Relaxed structures: In0.625Al0.25Ga0.125As/In0.25Al0.75As0.8125Sb0.1875 on InP(001)

Each layer is strained to the substrate's lattice, and an alloy is one quasirandom cell.

A superlattice of the two layers (Al24As43Ga4In20Sb5), relaxed in r2SCAN:
96
Lattice="8.3226 0 0 0 8.3226 0 0 0 35.3711" pbc="T T T"
Ga 4.212 4.217 0.738
Al 8.3 4.308 0.775
In 8.321 8.197 0.799
In 4.18 8.281 0.769
As 2.1 4.277 2.098
As 6.247 4.212 2.21
As 2.098 8.218 2.313
As 6.241 8.303 2.377
Al 6.25 2.119 3.627
In 2.081 2.135 3.663
Ga 2.109 6.199 3.662
Al 6.231 6.224 3.676
As 0.007 6.226 4.996
As 4.17 6.226 5.035
As 4.286 2.092 5.098
As 8.205 2.092 5.1
In 8.286 4.195 6.634
In 8.289 8.284 6.641
In 4.204 4.184 6.653
In 4.2 8.295 6.657
As 2.076 4.156 8.144
As 2.077 0.006 8.195
As 6.253 4.268 8.261
As 6.25 8.215 8.312
In 6.252 2.111 9.747
In 2.071 6.212 9.744
Al 6.249 6.206 9.741
In 2.071 2.112 9.751
As 4.271 6.142 11.194
As 8.206 6.138 11.229
As 4.162 2.18 11.313
As 8.321 2.179 11.346
Ga 4.193 4.199 12.718
Al 8.286 4.193 12.75
In 4.21 8.287 12.703
In 8.265 8.288 12.745
As 2.094 4.268 14.071
As 6.221 4.154 14.185
As 2.095 8.214 14.198
As 6.215 0.012 14.367
In 2.115 2.097 15.592
Ga 2.106 6.225 15.591
Al 6.213 6.206 15.603
Al 6.194 2.119 15.661
As 8.316 6.224 16.893
As 8.236 2.084 17.012
As 4.164 6.239 17.016
As 4.232 2.072 17.178
Al 4.097 4.214 18.43
In 0.046 4.194 18.526
Al 4.185 8.254 18.505
In 8.268 8.276 18.535
As 2.184 8.187 19.924
As 2.215 4.285 19.973
Sb 6.104 4.187 20.099
As 6.107 8.264 20.091
In 2.215 2.053 21.358
Al 6.07 1.967 21.502
Al 2.138 6.261 21.461
Al 6.194 6.32 21.622
Sb 8.267 2.14 22.91
As 0.05 6.199 22.852
As 4.115 6.28 22.994
As 4.197 2.039 23.071
Al 4.077 4.178 24.345
Al 0.108 4.285 24.405
In 0.013 8.235 24.52
Al 4.145 8.303 24.45
As 2.116 4.179 25.866
Sb 6.226 4.186 25.87
As 2.208 8.313 25.942
As 6.112 8.305 25.946
Al 2.123 2.07 27.267
Al 2.139 6.256 27.282
Al 6.19 1.994 27.366
Al 6.181 6.333 27.382
As 0.028 2.023 28.583
As 0.021 6.299 28.567
As 4.118 2.051 28.788
As 4.134 6.273 28.766
In 0.066 4.169 30.075
Al 4.082 4.187 30.085
Al 4.136 8.292 30.227
In 0.012 8.311 30.253
As 2.183 4.281 31.604
Sb 6.148 4.156 31.676
As 2.194 8.213 31.723
As 6.119 8.301 31.742
In 2.206 2.126 33.093
Al 6.11 1.996 33.165
Al 2.123 6.202 33.154
Al 6.22 6.296 33.2
As 0.009 6.16 34.514
Sb 8.256 2.158 34.648
As 4.171 6.162 34.58
As 4.244 2.167 34.724
